Relaxed structures from a DFT study of these cases:
- a Ga vacancy with added 3 H near the interface of amorphous Al2O3 on amorphous InGaZnO4
- a Ga vacancy near the interface of amorphous Al2O3 on amorphous InGaZnO4

They can include metastable forms and reference structures, such as a clean host or a free molecule. Learned potentials proposed many of the starting structures, and made any amorphous part.

A periodic cell (Al52Ga19In20O158Zn20, charge +2, net moment 1 μB), relaxed in r2SCAN:
269
Lattice="11 0 0 0 11 0 0 0 25.6374" pbc="T T T"
O 7.565 9.497 0.228
O 0.252 9.911 0.234
Ga 8.279 3.756 0.335
In 2.553 3.947 0.53
Zn 6.948 0.271 0.697
Zn 3.523 0.542 0.69
O 5.676 7.192 0.658
Ga 5.672 5.306 1.084
O 8.962 5.325 1.113
In 3.55 7.513 1.096
O 1.369 7.722 1.147
In 9.397 9.084 1.06
O 5.829 3.23 1.194
In 10.941 6.136 1.189
O 3.821 5.386 1.345
O 9.059 2.646 1.619
Zn 10.961 2.875 1.649
O 3.318 9.828 1.619
O 3.066 2.192 1.669
O 0.394 0.953 1.752
Zn 1.441 9.65 1.839
O 0.917 4.442 2.195
O 5.821 0.279 2.368
O 9.634 7.546 2.538
O 8.775 10.6 2.47
Ga 5.773 2.109 2.581
O 6.382 5.555 2.862
Zn 8.443 5.811 2.963
Ga 10.35 0.294 3.099
O 4.284 7.703 3.087
Ga 2.834 2.001 3.461
Zn 8.84 2.857 3.515
O 0.386 9.724 3.504
In 4.253 9.874 3.507
O 1.027 6.692 3.711
O 7.134 2.093 3.846
O 4.582 2.672 3.915
Zn 4.957 4.691 3.945
Ga 1.288 4.851 3.988
Ga 10.728 7.975 3.972
In 7.365 10.908 4.135
O 2.916 0.364 4.247
O 9.399 4.527 4.234
In 6.046 7.321 4.245
Zn 2.861 7.092 4.251
O 1.635 2.984 4.408
O 10.091 1.452 4.508
O 6.01 9.383 4.483
O 3.176 5.165 4.558
O 7.944 6.861 4.957
Zn 1.571 10.166 5.043
O 2.919 8.806 5.118
Ga 5.771 2.417 5.482
O 6.178 4.24 5.496
O 8.762 10.036 5.47
Zn 0.127 2.901 5.689
O 10.667 8.121 5.778
O 0.825 4.874 5.923
In 8.348 4.967 5.939
O 6.646 0.901 5.983
O 5.045 6.805 6.046
In 2.776 3.993 6.332
In 9.765 0.5 6.495
In 8.665 8.197 6.547
O 4.2 2.345 6.62
Zn 0.296 6.525 6.736
O 0.837 10.739 6.755
In 3.878 8.264 6.885
Zn 2.793 0.891 7.039
O 9.781 2.569 7.089
O 1.548 2.492 7.233
Zn 5.714 5.332 7.183
O 4.162 10.367 7.288
O 9.403 6.281 7.372
O 1.737 7.65 7.634
O 7.487 4.328 7.724
O 7.037 8.756 7.736
In 6.385 10.774 7.672
Ga 0.841 9.277 7.906
O 3.971 4.537 7.99
O 8.465 0.367 8.182
In 8.08 2.492 8.534
Ga 4.449 2.627 8.55
O 6.089 1.796 8.718
O 10.172 9.062 8.678
In 0.239 3.057 8.805
Zn 8.499 5.471 8.997
O 4.179 8.24 8.986
O 3.381 1.11 9.129
O 5.961 5.989 9.082
Ga 3.913 10.145 9.19
O 1.99 9.758 9.37
Zn 2.259 7.598 9.6
In 6.329 8.002 9.55
O 10.943 1.186 9.69
O 9.417 3.783 9.677
Ga 4.403 5.293 9.706
O 5.722 10.275 9.787
Zn 1.678 0.587 9.982
In 9.386 10.912 10.033
O 1.685 3.936 10.056
O 8.421 7.031 10.169
Ga 10.047 7.895 10.154
O 4.512 3.509 10.284
O 0.566 6.942 10.47
Zn 6.119 1.042 10.629
O 8.039 1.45 10.641
O 3.328 6.377 10.753
Ga 2.966 3.113 11.209
O 9.75 9.351 11.337
In 1.141 5.286 11.649
O 6.018 7.461 11.571
O 2.244 1.45 11.678
In 9.101 2.889 11.709
O 3.488 9.397 11.825
Ga 4.255 7.588 11.919
Zn 7.747 6.522 12.023
O 5.061 1.482 12.206
O 10.945 3.541 12.305
O 8.093 4.651 12.402
Zn 3.689 0.226 12.482
O 2.834 4.285 12.601
O 10.118 0.978 12.761
Ga 0.888 1.359 12.969
Ga 9.905 9.059 13.141
Ga 2.362 9.044 13.303
O 3.246 7.321 13.419
O 8.828 7.547 13.358
O 0.654 8.357 13.431
O 0.391 5.602 13.633
Ga 5.925 2.052 13.699
O 7.766 2.206 13.675
O 6.638 9.365 13.656
O 1.942 10.905 13.771
Zn 4.102 4.718 13.925
Al 7.704 4.142 14.041
O 5.865 3.869 14.058
Al 10.964 3.958 14.082
O 5.931 10.609 14.066
O 6.124 8.349 14.183
O 0.964 2.499 14.375
Al 0.636 7.001 14.577
O 9.681 10.019 14.679
In 9.238 1.075 14.755
O 9.35 3.755 14.879
O 7.504 5.73 15.003
Al 8.648 7.066 15.047
O 3.165 9.196 15.086
O 4.694 6.183 15.167
Al 3.546 7.481 15.34
O 5.308 1.557 15.458
O 2.008 6.593 15.594
Al 2.126 10.516 15.618
O 3.295 3.763 15.665
O 10.315 7.36 15.651
Al 6.102 0.013 15.818
Al 1.158 2.389 16.138
O 0.57 4.182 16.108
Al 6.069 5.736 16.056
O 8.233 8.434 16.146
O 7.784 0.255 16.233
Al 2.16 4.968 16.225
Al 9.984 9.073 16.229
O 2.351 1.117 16.262
O 0.657 9.761 16.333
O 10.445 1.83 16.488
Al 4.633 2.914 16.451
Al 9.7 3.569 16.732
O 5.587 9.605 16.768
O 5.834 4.194 16.901
Al 6.894 8.466 17.195
O 8.031 2.662 17.304
O 3.79 7.651 17.264
O 8.807 5.014 17.355
O 6.523 6.748 17.44
O 2.858 10.248 17.646
Al 7.895 1.033 17.819
Al 7.333 4.14 17.82
O 2.452 5.186 17.92
Al 4.22 9.233 17.853
O 4.297 2.09 17.957
O 1.522 2.58 18.034
Al 1.105 9.631 18.045
Al 2.688 1.117 18.146
Al 2.7 6.854 18.407
O 10.157 9.116 18.356
O 1.364 7.979 18.533
O 6.416 0.498 18.626
O 10.322 3.46 18.555
Al 10.86 1.748 18.711
Al 1.095 4.261 18.747
O 0.927 0.216 18.808
O 9.331 0.726 18.769
O 0.113 5.746 18.838
O 7.08 8.688 18.895
Al 9.445 5.081 19.169
Al 7.227 6.81 19.206
Al 10.698 7.436 19.215
O 7.377 4.808 19.426
O 8.963 6.862 19.361
Al 5.114 1.561 19.494
O 4.614 9.303 19.622
Al 9.432 10.206 19.663
O 3.371 0.906 19.864
Al 6.402 10.029 19.926
O 3.432 6.737 19.995
O 1.841 4.227 20.402
O 5.944 6.47 20.398
O 0.449 1.883 20.461
O 6.001 2.824 20.467
Al 0.985 0.161 20.708
O 8.007 10.357 20.652
Al 6.122 4.668 20.846
Al 4.836 7.793 20.816
O 2.114 9.757 20.814
O 5.55 0.393 20.902
O 9.762 4.731 20.914
O 0.144 7.481 20.941
O 10.497 10.251 21.025
Al 3.779 10.502 20.956
Al 2.922 5.47 21.111
Al 1.25 2.975 21.535
O 6.197 8.857 21.508
O 4.359 4.573 21.654
Al 0.028 5.808 21.8
Al 1.666 8.175 21.778
Al 6.601 1.692 21.86
O 3.597 8.255 22.045
O 1.792 6.277 22.192
Al 7.585 9.674 22.229
O 8.266 2.367 22.27
O 7.182 4.877 22.329
Al 8.88 4.223 22.393
O 0.991 0.448 22.511
O 2.663 2.46 22.531
O 0.357 3.957 22.656
O 3.857 10.947 22.766
Al 10.603 10.228 22.861
Al 4.116 3.378 22.953
O 9.064 9.093 23.015
O 6.956 0.145 23.071
O 5.594 2.429 23.147
O 9.756 5.967 23.064
Al 2.446 0.846 23.32
O 0.763 8.851 23.268
O 5.018 6.448 23.586
Al 6.572 5.771 23.739
Al 4.133 7.913 23.674
Al 9.261 7.469 23.784
Al 5.32 10.845 23.785
Al 8.7 1.749 23.895
O 9.994 0.544 24.17
O 9.29 3.567 24.24
O 7.564 7.186 24.215
O 5.34 9.136 24.277
Al 0.077 3.934 24.365
O 4.035 3.489 24.714
O 2.809 8.047 24.787
O 2.123 0.522 24.973
Al 5.696 2.66 25.046
Al 1.025 8.388 25.02
O 6.672 4.619 25.121
O 7.487 1.965 25.199
O 0.981 5.15 25.233
O 10.259 7.655 25.237
Al 6.542 8.239 25.229
O 5.17 0.833 25.259
O 0.568 2.57 25.361
Al 0.419 0.74 25.512

A periodic cell (Al52Ga19In20O158Zn20, charge +1, net moment 2 μB), relaxed in r2SCAN:
269
Lattice="11 0 0 0 11 0 0 0 25.6374" pbc="T T T"
O 7.573 9.486 0.232
Ga 8.276 3.734 0.314
O 0.269 9.928 0.266
In 2.565 3.938 0.507
O 5.702 7.187 0.646
Zn 6.922 0.25 0.655
Zn 3.549 0.513 0.665
Ga 5.691 5.304 1.073
O 8.98 5.298 1.082
In 10.951 6.138 1.146
In 3.578 7.507 1.063
O 1.39 7.717 1.125
In 9.407 9.083 1.061
O 5.871 3.22 1.181
O 3.838 5.38 1.323
O 3.117 2.176 1.633
O 9.057 2.623 1.6
Zn 10.952 2.89 1.641
O 3.354 9.799 1.601
O 0.422 0.978 1.768
Zn 1.48 9.629 1.838
O 0.932 4.447 2.157
O 5.832 0.254 2.341
O 9.652 7.513 2.521
O 8.824 10.564 2.51
Ga 5.798 2.08 2.556
O 6.41 5.539 2.858
Zn 8.461 5.78 2.935
Ga 10.401 0.278 3.11
O 4.342 7.682 3.071
Ga 2.863 1.958 3.416
Zn 8.848 2.818 3.5
O 0.419 9.694 3.49
In 4.312 9.853 3.482
O 1.078 6.678 3.676
O 7.15 2.048 3.834
O 4.608 2.643 3.889
Ga 1.337 4.835 3.941
Ga 10.756 7.936 3.946
Zn 5.008 4.658 3.95
O 2.938 0.32 4.209
O 9.393 4.496 4.206
Zn 2.908 7.068 4.211
In 7.44 10.877 4.168
O 1.658 2.961 4.324
In 6.077 7.3 4.287
O 10.1 1.414 4.524
O 3.22 5.139 4.535
O 6.064 9.365 4.47
O 7.975 6.852 4.99
Zn 1.61 10.095 5.024
O 2.981 8.767 5.104
Ga 5.79 2.364 5.456
O 6.206 4.185 5.51
Zn 0.123 2.865 5.599
O 8.808 10.031 5.561
O 10.716 8.073 5.744
O 0.851 4.829 5.858
In 8.352 4.938 5.92
O 6.673 0.86 5.975
O 5.091 6.759 6.1
In 2.783 3.909 6.266
In 9.846 0.478 6.595
O 4.204 2.257 6.56
In 8.754 8.175 6.606
Zn 0.368 6.481 6.696
O 0.896 10.657 6.74
In 3.865 8.194 6.902
Zn 2.79 0.803 6.993
O 9.756 2.594 7.038
O 1.537 2.397 7.087
Zn 5.739 5.284 7.255
O 9.489 6.212 7.321
O 4.205 10.278 7.299
O 1.772 7.612 7.615
O 7.036 8.693 7.724
In 6.418 10.712 7.651
O 7.504 4.367 7.753
O 3.98 4.442 7.925
Ga 0.848 9.229 7.934
O 8.474 0.333 8.235
Ga 4.429 2.543 8.479
In 8.088 2.475 8.486
O 6.1 1.746 8.633
O 10.156 8.931 8.606
In 0.28 3.06 8.693
Zn 8.691 5.434 8.944
O 4.134 8.18 9.031
O 3.389 1.038 9.059
O 5.822 5.889 9.224
Ga 3.893 10.098 9.203
O 10.987 1.073 9.319
O 1.974 9.706 9.409
In 6.266 7.932 9.488
Zn 2.186 7.525 9.609
O 9.432 3.728 9.663
O 1.688 4.103 9.724
Ga 4.199 5.139 9.681
O 5.701 10.229 9.839
Zn 1.683 0.601 9.965
O 8.389 6.978 10.104
In 9.461 10.961 10.127
O 4.54 3.389 10.214
Ga 10.042 7.859 10.188
O 0.528 6.85 10.438
Zn 6.147 1.051 10.511
O 8.03 1.475 10.629
O 3.238 6.266 10.808
O 9.798 9.307 11.337
In 1.277 5.062 11.493
O 2.259 1.352 11.619
Ga 3.596 2.591 11.566
Zn 7.364 6.145 11.608
O 5.982 7.464 11.554
In 9.067 2.917 11.67
O 3.63 9.355 11.843
Ga 4.215 7.466 11.901
O 5.051 1.445 12.119
O 10.321 0.691 12.291
O 10.961 3.369 12.297
O 8.103 4.649 12.383
O 2.924 3.966 12.549
Zn 4.946 10.43 12.625
Ga 0.903 1.523 12.807
Ga 10.62 9.916 12.964
O 8.29 7.67 13.163
O 0.694 8.343 13.271
Ga 2.427 9.09 13.308
O 7.549 8.594 13.406
O 0.567 5.532 13.451
O 3.379 7.354 13.483
O 7.918 2.209 13.637
Ga 6.037 1.859 13.727
O 5.87 3.736 13.837
O 1.383 10.736 13.757
Al 7.675 4.138 14.038
Zn 4.047 4.389 13.967
O 6.147 10.882 13.954
Al 0 3.985 14.101
O 0.765 2.379 14.385
Al 0.606 6.977 14.411
O 9.561 10.118 14.476
O 9.359 3.871 14.842
In 9.235 1.16 14.947
O 7.361 5.62 15.038
O 3.101 9.308 15.062
O 10.112 7.239 15.316
O 4.046 5.688 15.407
Al 3.68 7.548 15.353
O 5.321 1.657 15.524
O 5.563 7.616 15.496
O 1.896 6.815 15.573
Al 1.857 10.459 15.594
Al 6.081 0.07 15.724
O 3.023 3.458 15.758
Al 9.807 8.975 15.813
Al 5.757 5.866 15.924
O 0.621 4.297 15.958
Al 8.589 6.534 16.013
Al 1.333 2.534 16.097
Al 2.331 5.138 16.089
O 7.757 0.369 16.262
O 2.179 1.015 16.27
O 8.219 8.308 16.323
O 0.398 9.654 16.334
O 10.46 1.945 16.535
Al 4.54 2.882 16.532
Al 9.744 3.654 16.696
O 5.674 4.23 16.831
O 5.448 9.841 16.783
Al 6.516 8.33 16.868
O 8.012 2.898 17.215
O 8.944 5.229 17.176
O 3.78 7.704 17.327
O 6.75 6.423 17.418
Al 7.251 4.452 17.63
O 2.653 10.198 17.692
Al 7.816 1.248 17.817
O 2.396 5.265 17.844
Al 4.117 9.336 17.845
O 4.17 2.035 18.003
O 1.482 2.638 18.024
Al 0.891 9.613 18.081
Al 2.55 1.065 18.158
Al 2.638 6.911 18.403
O 10.28 3.583 18.509
O 6.392 0.616 18.645
O 1.291 7.986 18.588
Al 10.82 1.848 18.658
Al 1.099 4.342 18.72
O 6.715 8.593 18.666
O 10.162 9.16 18.669
O 0.809 0.267 18.806
O 9.248 0.901 18.784
O 0.082 5.794 18.988
Al 7.188 6.905 19.156
Al 9.411 5.097 19.286
O 7.487 4.737 19.361
O 8.906 6.886 19.406
Al 10.642 7.503 19.352
Al 5.027 1.561 19.516
O 4.504 9.367 19.628
Al 9.425 10.385 19.687
Al 6.323 10.026 19.786
O 3.25 0.892 19.916
O 3.416 6.753 19.976
O 5.923 6.421 20.312
O 0.426 1.976 20.435
O 1.884 4.256 20.371
O 5.945 2.833 20.471
O 7.929 10.248 20.514
Al 0.945 0.25 20.717
Al 4.812 7.787 20.739
Al 6.152 4.658 20.781
O 5.505 0.381 20.888
O 1.998 9.776 20.852
O 9.759 4.717 20.989
Al 3.697 10.465 20.967
Al 2.935 5.495 21.106
O 0.062 7.513 21.076
O 10.388 10.474 21.114
O 6.181 8.793 21.436
Al 1.294 3.01 21.506
O 4.374 4.609 21.657
Al 6.574 1.677 21.821
Al 1.626 8.207 21.801
Al 0.04 5.8 21.856
O 3.593 8.303 22.005
Al 7.565 9.634 22.131
O 1.81 6.316 22.187
O 8.24 2.358 22.254
O 7.168 4.886 22.305
Al 8.841 4.208 22.418
O 0.986 0.539 22.53
O 2.699 2.482 22.514
O 0.453 4.004 22.66
O 3.836 10.941 22.774
Al 4.143 3.398 22.931
Al 10.587 10.289 22.884
O 6.961 0.118 23.002
O 9.037 9.098 22.985
O 5.597 2.411 23.138
O 9.769 5.944 23.131
Al 2.456 0.884 23.32
O 0.755 8.92 23.296
O 5.008 6.472 23.591
Al 4.133 7.944 23.63
Al 6.558 5.782 23.715
Al 5.329 10.849 23.737
Al 9.263 7.485 23.765
Al 8.693 1.731 23.868
O 9.987 0.545 24.204
O 9.305 3.54 24.208
O 7.566 7.183 24.195
Al 0.089 3.947 24.345
O 5.356 9.145 24.252
O 4.056 3.493 24.7
O 2.82 8.076 24.764
O 2.132 0.539 24.976
Al 5.703 2.655 25.024
Al 1.035 8.421 25.018
O 6.678 4.617 25.094
O 5.186 0.82 25.23
O 7.489 1.956 25.174
O 1.002 5.158 25.214
O 10.26 7.683 25.229
Al 6.55 8.239 25.203
O 0.576 2.586 25.359
Al 0.434 0.754 25.525

A periodic cell (Al52Ga19In20O158Zn20, charge -1), relaxed in r2SCAN:
269
Lattice="11 0 0 0 11 0 0 0 25.6374" pbc="T T T"
O 7.59 9.489 0.238
Ga 8.294 3.757 0.328
O 0.292 9.936 0.264
In 2.574 3.956 0.503
Zn 6.929 0.254 0.651
Zn 3.563 0.541 0.683
O 5.729 7.193 0.664
Ga 5.706 5.309 1.088
O 8.988 5.324 1.104
In 3.596 7.519 1.069
O 1.406 7.729 1.126
In 9.43 9.1 1.075
O 5.875 3.227 1.182
In 10.966 6.151 1.165
O 3.851 5.396 1.306
O 3.109 2.207 1.631
O 9.08 2.651 1.605
O 3.386 9.797 1.571
Zn 10.98 2.898 1.651
O 0.428 0.986 1.763
Zn 1.512 9.649 1.84
O 0.948 4.464 2.167
O 5.842 0.278 2.319
O 9.694 7.532 2.53
O 8.863 10.578 2.515
Ga 5.85 2.098 2.571
O 6.428 5.538 2.865
Zn 8.487 5.802 2.977
Ga 10.438 0.287 3.137
O 4.365 7.691 3.068
Ga 2.892 2.002 3.426
Zn 8.898 2.833 3.522
O 0.47 9.711 3.498
In 4.351 9.865 3.459
O 1.132 6.701 3.668
O 7.204 2.05 3.826
O 4.643 2.658 3.885
Zn 5.048 4.671 3.989
Ga 1.381 4.856 3.953
Ga 10.811 7.954 3.95
O 2.956 0.325 4.111
O 9.407 4.513 4.241
In 7.484 10.9 4.185
O 1.675 2.982 4.338
Zn 2.955 7.091 4.261
In 6.101 7.314 4.294
O 6.115 9.376 4.417
O 10.146 1.446 4.528
O 3.253 5.156 4.533
O 8.003 6.865 4.974
Zn 1.685 10.142 5.034
O 3.05 8.805 5.109
Ga 5.758 2.38 5.501
O 6.226 4.187 5.534
O 8.876 10.067 5.545
Zn 0.149 2.922 5.638
O 10.748 8.083 5.741
O 6.64 0.859 5.947
O 0.891 4.879 5.861
In 8.345 4.96 5.955
O 5.094 6.775 6.085
In 2.827 4 6.334
In 9.886 0.501 6.633
O 4.171 2.284 6.554
In 8.795 8.212 6.618
Zn 0.375 6.507 6.732
O 0.939 10.693 6.73
In 3.941 8.256 6.933
O 9.762 2.612 7.04
Zn 2.775 0.875 7.102
O 1.534 2.497 7.142
Zn 5.692 5.332 7.335
O 9.493 6.227 7.334
O 4.171 10.354 7.311
O 1.828 7.64 7.592
O 7.056 8.749 7.665
In 6.416 10.786 7.67
O 7.499 4.403 7.786
Ga 0.882 9.245 7.915
O 4.007 4.479 7.986
O 8.483 0.361 8.234
In 8.117 2.52 8.505
Ga 4.436 2.683 8.511
O 10.177 8.899 8.525
O 6.105 1.874 8.594
In 0.298 3.004 8.774
Zn 8.639 5.48 8.992
O 4.252 8.264 9.037
O 3.366 1.141 9.099
O 5.94 6.048 9.206
Ga 3.936 10.159 9.237
O 0.023 0.985 9.252
O 2.006 9.703 9.386
In 6.413 8.07 9.523
Zn 2.285 7.546 9.572
O 9.511 3.779 9.663
O 5.765 10.373 9.718
Zn 1.678 0.512 10.059
O 1.726 3.78 10.06
O 8.369 7.016 10.13
Ga 10.035 7.845 10.134
In 9.447 0.002 10.164
O 4.587 3.417 10.316
Ga 4.68 5.273 10.263
O 0.514 6.794 10.304
Zn 6.098 1.233 10.507
O 8.052 1.567 10.569
O 3.204 6.369 10.777
Ga 3.041 2.91 11.203
O 9.862 9.291 11.268
In 1.287 5.238 11.559
O 2.255 1.339 11.669
In 9.095 2.932 11.7
O 6.043 8.473 11.667
O 3.608 9.361 11.806
O 5.389 5.82 11.972
Zn 7.404 6.241 11.99
Ga 4.353 7.449 11.976
O 5.158 1.262 12.122
O 10.339 0.642 12.195
O 10.993 3.333 12.352
O 8.229 4.645 12.471
Zn 5.226 10.275 12.487
O 2.842 4.103 12.58
O 7.132 8.016 12.563
Ga 0.871 1.501 12.829
Ga 10.609 9.871 12.927
O 0.718 8.326 13.256
Ga 2.474 9.111 13.272
Zn 4.428 4.727 13.447
O 0.439 5.543 13.471
O 3.392 7.398 13.498
O 7.983 2.143 13.619
Ga 6.043 1.742 13.684
O 1.344 10.722 13.738
O 5.947 3.626 13.902
O 6.255 10.773 14.008
Al 10.971 3.954 14.131
Al 7.698 4.055 14.068
Al 0.6 6.981 14.423
O 9.551 10.108 14.431
O 0.575 2.245 14.456
O 9.342 3.82 14.916
In 9.28 1.154 14.966
O 7.36 5.581 15.045
O 3.036 9.286 15.095
O 4.057 5.607 15.279
O 10.081 7.247 15.284
Al 3.66 7.516 15.336
O 5.353 1.584 15.534
O 5.531 7.566 15.525
Al 1.781 10.441 15.533
O 1.902 6.753 15.559
Al 6.139 0.018 15.727
O 2.969 3.358 15.819
Al 9.751 8.974 15.769
O 0.621 4.259 15.933
Al 5.729 5.808 15.892
Al 2.395 5.056 16.01
Al 8.579 6.515 15.993
Al 1.322 2.503 16.123
O 7.815 0.34 16.309
O 2.106 0.949 16.3
O 8.195 8.28 16.332
O 0.346 9.643 16.337
Al 4.535 2.832 16.467
O 10.439 1.925 16.649
Al 9.726 3.636 16.734
O 5.646 4.202 16.843
O 5.464 9.812 16.808
Al 6.492 8.281 16.872
O 8.947 5.236 17.198
O 7.998 2.904 17.266
O 3.759 7.689 17.321
O 6.727 6.384 17.433
Al 7.222 4.46 17.634
Al 7.826 1.244 17.835
O 2.388 5.246 17.796
Al 4.105 9.319 17.831
O 2.647 10.186 17.78
O 4.176 1.991 17.979
O 1.481 2.615 18.059
Al 0.876 9.612 18.076
Al 2.549 1.045 18.158
Al 2.606 6.887 18.367
O 10.29 3.596 18.536
O 1.268 7.975 18.573
O 6.404 0.6 18.664
Al 10.812 1.842 18.654
Al 1.116 4.331 18.705
O 6.71 8.558 18.682
O 10.154 9.16 18.703
O 0.779 0.251 18.836
O 9.228 0.921 18.853
O 0.106 5.789 19.039
Al 7.187 6.874 19.159
Al 9.419 5.095 19.284
O 7.478 4.745 19.375
O 8.909 6.876 19.42
Al 10.639 7.506 19.36
Al 5.027 1.555 19.498
O 4.509 9.362 19.633
Al 9.428 10.39 19.709
Al 6.326 10.014 19.771
O 3.243 0.908 19.936
O 3.402 6.748 19.948
O 5.914 6.416 20.327
O 1.907 4.239 20.361
O 0.42 1.97 20.459
O 5.94 2.829 20.474
O 7.925 10.218 20.523
Al 0.941 0.247 20.726
Al 4.803 7.787 20.721
Al 6.151 4.655 20.782
O 5.503 0.377 20.891
O 2.005 9.775 20.875
O 9.747 4.717 21
Al 3.702 10.476 20.956
Al 2.936 5.496 21.086
O 0.054 7.525 21.09
O 10.383 10.476 21.143
Al 1.307 3.009 21.5
O 6.167 8.78 21.465
O 4.373 4.615 21.663
Al 6.568 1.67 21.817
Al 0.035 5.802 21.843
Al 1.629 8.202 21.803
O 3.59 8.263 22.008
Al 7.558 9.62 22.138
O 1.804 6.306 22.171
O 8.237 2.353 22.263
O 7.167 4.882 22.314
Al 8.835 4.198 22.419
O 2.707 2.478 22.522
O 0.991 0.527 22.551
O 0.464 4.003 22.657
O 3.839 10.926 22.778
Al 4.148 3.401 22.931
Al 10.591 10.286 22.901
O 6.96 0.113 23.006
O 9.035 9.099 23.003
O 5.604 2.416 23.139
O 9.785 5.946 23.143
Al 2.466 0.879 23.325
O 0.757 8.911 23.306
O 5.015 6.459 23.631
Al 4.145 7.933 23.63
Al 6.569 5.781 23.725
Al 5.331 10.839 23.739
Al 9.277 7.487 23.774
Al 8.697 1.734 23.878
O 9.989 0.548 24.218
O 9.309 3.545 24.21
O 7.578 7.182 24.201
Al 0.095 3.959 24.34
O 5.365 9.138 24.263
O 4.068 3.501 24.7
O 2.831 8.071 24.762
O 2.148 0.557 24.986
Al 5.713 2.657 25.027
Al 1.05 8.422 25.026
O 6.701 4.621 25.104
O 5.19 0.824 25.222
O 7.497 1.957 25.182
O 1.004 5.169 25.217
O 10.269 7.691 25.241
Al 6.567 8.239 25.212
O 0.579 2.598 25.355
Al 0.447 0.766 25.53
